Relaxed point defects in HfTa2N4 (Cmcm)

Each is one defect in a periodic cell, named by the atoms that it adds and removes. Nearby atoms may have rearranged, and its site needn't be the most stable one. Unless it was free, the lattice is the bulk crystal's, which may come from another functional.

Cu in place of one Hf atom (CuHf13N56Ta28), relaxed in r2SCAN:
98
Lattice="0 -10.0727 0 0 0 10.2229 -10.5532 5.0364 0" pbc="T T T"
N -1.494 -5.036 0.097
N -9.063 -0.012 0.09
Ta -6.025 -6.303 0.72
Ta -4.528 -1.27 0.722
Ta -1.484 -1.224 0.733
Ta -9.052 3.814 0.722
Ta -3.052 -6.325 0.763
Ta -10.542 -1.392 0.829
Ta -7.509 -1.315 0.794
N -4.511 -7.811 1.21
N -1.571 -7.779 1.176
N -8.998 -2.766 1.166
N -6.024 -2.781 1.211
N -3.02 -2.744 1.212
N 0 -2.731 1.21
N -7.531 2.303 1.208
N -9.041 -5.488 2.557
N -6.031 -5.399 2.556
N -3.05 -5.325 2.557
Hf -7.637 -3.82 2.559
Hf -1.516 -3.754 2.557
Hf -4.563 -3.749 2.557
Cu -10.542 -3.539 2.554
N -4.513 -0.353 2.557
N -1.511 -0.438 2.557
N -10.547 -0.266 2.557
N -7.504 -0.256 2.557
Hf -2.918 1.222 2.558
Hf -9.028 1.304 2.554
Hf -5.986 1.296 2.554
N -4.512 -7.812 3.903
N -1.569 -7.78 3.939
N -6.024 -2.779 3.903
N -3.02 -2.744 3.901
N -10.552 2.304 3.903
N -7.531 2.301 3.904
N -8.998 -2.764 3.951
Ta -10.543 -1.391 4.282
Ta -7.51 -1.312 4.318
Ta -6.024 -6.305 4.39
Ta -3.051 -6.325 4.35
Ta -4.527 -1.27 4.39
Ta -1.484 -1.225 4.38
Ta -9.054 3.813 4.389
N -1.493 -5.037 5.017
N -9.063 -0.015 5.03
N -7.535 -5.002 5.121
N -5.995 0.009 5.14
N -3.019 0.019 5.125
N -4.549 -5.032 5.17
N -10.544 4.963 5.306
Ta -2.991 -3.791 5.817
Ta -0.003 -3.779 5.82
Ta -7.557 1.219 5.803
Ta -1.49 -8.767 5.855
Ta -9.053 -3.687 5.942
Ta -6.052 -3.691 5.987
Ta -4.492 1.354 5.989
N -2.993 -7.268 6.333
N -0.016 -7.252 6.325
N -4.495 -2.286 6.31
N -1.504 -2.32 6.33
N -7.539 -2.227 6.333
N -9.046 2.702 6.323
N -6.045 2.738 6.303
Hf -7.549 -6.398 7.669
Hf -4.519 -6.309 7.668
Hf -1.504 -6.274 7.668
N -8.982 -4.808 7.668
N -6.073 -4.84 7.668
N -2.997 -4.666 7.668
N -0.005 -4.648 7.668
Hf -6.029 -1.277 7.665
Hf -2.998 -1.316 7.669
Hf -9.044 -1.247 7.665
N -4.49 0.208 7.668
N -1.547 0.312 7.668
N -7.54 0.381 7.669
Hf -10.552 3.803 7.668
N -2.993 -7.268 9.002
N -0.015 -7.249 9.011
N -4.496 -2.284 9.025
N -1.503 -2.32 9.006
N -7.539 -2.224 9.003
N -9.046 2.702 9.014
N -6.045 2.738 9.033
Ta -6.052 -3.69 9.349
Ta -4.491 1.353 9.347
Ta -9.053 -3.685 9.396
Ta -1.49 -8.765 9.483
Ta -2.991 -3.79 9.52
Ta -0.004 -3.779 9.518
Ta -7.557 1.217 9.534
N -10.544 4.964 10.03
N -7.535 -5.002 10.211
N -4.548 -5.032 10.164
N -5.995 0.014 10.203
N -3.019 0.018 10.209

Cu in place of one Ta atom (CuHf14N56Ta27), relaxed in r2SCAN:
98
Lattice="0 -10.0727 0 0 0 10.2229 -10.5532 5.0364 0" pbc="T T T"
N -4.496 -5 0.061
N -1.529 -4.928 0.123
N -6.051 0.035 0.065
N -9.022 0.104 0.123
Ta -2.924 -6.291 0.725
Ta -7.623 -1.256 0.727
Ta -6.018 -6.313 0.796
Ta -4.53 -1.282 0.803
Ta -1.538 -1.258 0.798
Ta -9.013 3.783 0.794
N -1.619 -7.884 1.192
N -4.494 -7.796 1.197
N -8.926 -2.853 1.194
N -6.055 -2.764 1.198
N -3.05 -2.706 1.192
Cu -10.542 -1.508 1.206
N -10.55 2.343 1.181
N -7.498 2.333 1.19
Hf -1.49 -3.811 2.393
Hf -9.058 1.228 2.393
N -6.026 -5.362 2.535
N -9.045 -5.333 2.518
Hf -4.506 -3.793 2.482
N -4.522 -0.317 2.536
N -1.504 -0.292 2.519
Hf -6.042 1.246 2.482
N -3.012 -5.442 2.565
Hf -10.551 -3.761 2.58
Hf -7.526 -3.772 2.635
N -7.535 -0.402 2.565
Hf -3.022 1.269 2.63
N -10.549 -0.269 2.697
N -2.999 -2.877 3.824
N -10.551 2.204 3.821
N -7.549 2.161 3.822
N -4.551 -7.796 3.89
N -1.508 -7.745 3.906
N -5.998 -2.762 3.89
N -9.04 -2.709 3.907
Ta -6.094 -6.404 4.398
Ta -3.035 -6.261 4.447
Ta -4.454 -1.371 4.392
Ta -1.512 -1.423 4.4
Ta -10.551 -1.216 4.366
Ta -7.515 -1.224 4.446
Ta -9.037 3.613 4.403
N -10.55 -5.001 4.984
N -7.541 -4.987 4.974
N -3.008 0.047 4.975
N -4.516 -5.052 5.162
N -6.033 -0.016 5.161
N -1.512 -5.113 5.307
N -9.037 -0.078 5.309
Ta -1.495 -8.844 5.809
Ta -9.054 -3.807 5.811
Ta -6.009 -3.789 5.791
Ta -2.952 -3.603 5.827
Ta -4.539 1.245 5.789
Ta -10.549 1.406 5.813
Ta -7.598 1.432 5.824
N -3.036 -7.36 6.307
N -10.551 -2.364 6.287
N -7.513 -2.322 6.307
N -4.51 -2.223 6.345
N -6.038 2.811 6.345
N -1.489 -2.16 6.42
N -9.058 2.877 6.422
Hf -4.511 -6.298 7.628
Hf -1.48 -6.293 7.582
Hf -9.068 -1.255 7.584
Hf -6.037 -1.258 7.626
N -9.035 -4.654 7.653
N -6.003 -4.662 7.661
N -3.023 -4.726 7.684
N -10.552 0.327 7.721
N -7.525 0.315 7.685
N -4.545 0.378 7.661
N -1.513 0.384 7.654
Hf -7.541 -6.246 7.811
Hf -3.008 -1.208 7.809
Hf -10.551 3.804 7.815
N -10.551 -2.33 8.835
N -3.009 -7.295 8.998
N -7.538 -2.256 8.998
N -4.581 -2.264 9.003
N -1.504 -2.316 9.045
N -9.045 2.719 9.045
N -5.967 2.769 9.003
Ta -3.036 -3.746 9.374
Ta -7.513 1.288 9.379
Ta -1.442 -8.684 9.475
Ta -6.005 -3.756 9.484
Ta -9.104 -3.647 9.474
Ta -10.551 1.21 9.489
Ta -4.544 1.277 9.486
N -7.525 -5.121 10.051
N -3.023 -0.083 10.058
N -10.552 5.004 10.153

Cu in place of one N atom (CuHf14N55Ta28), relaxed in r2SCAN:
98
Lattice="0 -10.0727 0 0 0 10.2229 -10.5532 5.0364 0" pbc="T T T"
N -1.526 -5.053 0.116
N -4.531 -5.002 0.111
N -9.015 -0.026 0.083
Cu -10.551 -4.323 0.6
Ta -6.079 -6.296 0.681
Ta -1.492 -1.275 0.697
Ta -4.468 -1.216 0.671
Ta -9.036 3.75 0.7
Ta -2.997 -6.43 0.822
Ta -10.548 -1.381 0.761
Ta -7.562 -1.378 0.85
N -1.499 -7.884 1.164
N -4.539 -7.834 1.2
N -9.064 -2.84 1.172
N -6.018 -2.755 1.184
N -3.019 -2.733 1.217
N -10.544 2.288 1.218
N -7.508 2.273 1.241
Hf -7.547 -3.795 2.512
Hf -4.521 -3.758 2.484
Hf -1.506 -3.742 2.541
N -4.534 -0.367 2.537
N -10.549 -0.296 2.541
N -8.933 -5.52 2.628
N -6.018 -5.409 2.567
N -3.029 -5.268 2.558
N -1.614 -0.483 2.611
N -7.517 -0.217 2.55
Hf -3.005 1.24 2.552
Hf -9.042 1.297 2.565
Hf -6.028 1.29 2.592
Hf -10.55 -3.993 3.032
N -4.542 -7.794 3.902
N -1.558 -7.829 3.917
N -8.987 -2.806 3.925
N -5.991 -2.796 3.883
N -3.053 -2.782 3.905
N -0.004 -2.769 3.896
N -7.516 2.29 3.928
Ta -2.993 -6.395 4.234
Ta -7.546 -1.378 4.227
Ta -10.551 -1.325 4.291
Ta -6.067 -6.241 4.396
Ta -4.474 -1.251 4.382
Ta -1.472 -1.3 4.411
Ta -9.094 3.744 4.415
N -9.02 -0.012 5.047
N -6.023 -0.016 5.046
N -1.534 -5.055 5.083
N -10.552 -4.918 5.075
N -7.554 -5.057 5.222
N -4.517 -5.115 5.197
N -3 0.001 5.169
Ta -3.067 -3.755 5.833
Ta -6.015 -3.706 5.848
Ta -10.551 1.204 5.802
Ta -7.488 1.249 5.824
Ta -4.54 1.291 5.86
Ta -1.546 -8.724 5.999
Ta -8.989 -3.667 6.004
N -3.051 -7.271 6.279
N -4.516 -2.251 6.342
N -1.511 -2.348 6.331
N -10.549 -2.228 6.257
N -7.48 -2.195 6.299
N -9.049 2.678 6.324
N -6.044 2.74 6.327
Hf -7.545 -6.347 7.634
Hf -4.533 -6.242 7.566
Hf -1.513 -6.233 7.567
N -9.12 -4.891 7.626
Hf -9.033 -1.197 7.599
N -1.425 0.151 7.624
N -6.066 -4.68 7.667
N -3.043 -4.627 7.682
Hf -3.002 -1.307 7.681
Hf -6.014 -1.213 7.688
N -4.488 0.343 7.65
N -10.551 0.441 7.66
N -7.502 0.404 7.662
Hf -10.55 3.59 7.749
N -0.001 -7.203 8.906
N -3.098 -7.163 8.971
N -1.524 -2.356 9.045
N -4.502 -2.299 9.014
N -7.47 -2.171 9.004
N -9.011 2.688 9.032
N -6.038 2.777 8.997
Ta -1.613 -8.638 9.138
Ta -8.956 -3.615 9.129
Ta -6.033 -3.753 9.486
Ta -3.003 -3.791 9.539
Ta -7.535 1.27 9.547
Ta -4.502 1.341 9.477
Ta -10.551 1.168 9.565
N -7.592 -5.025 10.115
N -2.955 -0.008 10.058
N -6.02 -0.026 10.185

One N vacancy (Hf14N55Ta28), relaxed in r2SCAN:
97
Lattice="0 -10.0727 0 0 0 10.2229 -10.5532 5.0364 0" pbc="T T T"
N -7.534 -5.036 0
N -4.546 -5.036 0
N -1.483 -5.036 0
N -9.07 0 0
N -6.007 0 0
N -3.019 0 0
Ta -1.463 -1.262 0.743
Ta -9.091 3.774 0.743
Ta -6.056 -6.315 0.772
Ta -3.001 -6.321 0.766
Ta 0 -6.343 0.847
Ta -7.552 -1.285 0.766
Ta -4.497 -1.279 0.772
N -4.535 -7.783 1.21
N -1.536 -7.771 1.218
N -3.037 -2.76 1.2
N 0 -2.759 1.193
N -9.017 -2.735 1.218
N -6.018 -2.747 1.21
N -7.516 2.276 1.2
Hf 0 -8.872 2.437
N -6.03 -5.382 2.544
N -3.016 -5.352 2.542
Hf -7.554 -3.776 2.524
Hf -4.527 -3.786 2.542
Hf -1.503 -3.745 2.488
N -7.537 -0.316 2.542
N -4.524 -0.345 2.544
Hf -9.051 1.291 2.488
Hf -6.026 1.251 2.542
Hf -3 1.26 2.524
N -9.012 -5.408 2.555
N 0 -5.321 2.553
N -1.542 -0.371 2.555
N -4.52 -7.82 3.876
N -1.515 -7.816 3.869
N -9.038 -2.779 3.869
N -6.034 -2.783 3.876
N -3.018 -2.775 3.878
N 0 -2.779 3.878
N -7.535 2.261 3.878
Ta 0 -6.363 4.396
Ta -6.026 -6.335 4.421
Ta -2.999 -6.329 4.405
Ta -7.554 -1.293 4.405
Ta -4.527 -1.298 4.421
Ta -1.504 -1.287 4.417
Ta -9.049 3.75 4.417
N -7.527 -5.036 5.111
N -4.516 -5.036 5.111
N -1.497 -5.036 5.111
N -9.056 0 5.111
N -6.037 0 5.111
N -3.026 0 5.111
N 0 0 5.111
Ta -1.504 -8.786 5.806
Ta -9.049 -3.75 5.806
Ta -6.026 -3.738 5.802
Ta -2.999 -3.744 5.818
Ta 0 -3.71 5.827
Ta -7.554 1.293 5.818
Ta -4.527 1.298 5.802
N -3.018 -7.297 6.345
N 0 -7.294 6.345
N -7.535 -2.261 6.345
N -4.52 -2.253 6.347
N -6.034 2.783 6.347
N -1.515 -2.257 6.354
N -9.038 2.779 6.354
Hf -7.554 -6.297 7.699
Hf -4.527 -6.287 7.681
Hf -1.503 -6.327 7.735
N 0 -4.752 7.67
N -9.012 -4.665 7.668
N -6.03 -4.691 7.679
N -3.016 -4.72 7.681
Hf -9.051 -1.291 7.735
Hf -6.026 -1.251 7.681
Hf -3 -1.26 7.699
N -7.537 0.316 7.681
N -4.524 0.345 7.679
N -1.542 0.371 7.668
Hf 0 -1.2 7.786
N -3.037 -7.312 9.022
N 0 -7.313 9.03
N -7.516 -2.276 9.022
N -4.535 -2.289 9.013
N -1.536 -2.301 9.005
N -9.017 2.735 9.005
N -6.018 2.747 9.013
Ta 0 -3.73 9.376
Ta -1.463 -8.811 9.48
Ta -9.091 -3.774 9.48
Ta -6.056 -3.758 9.451
Ta -3.001 -3.752 9.457
Ta -7.552 1.285 9.457
Ta -4.497 1.279 9.451
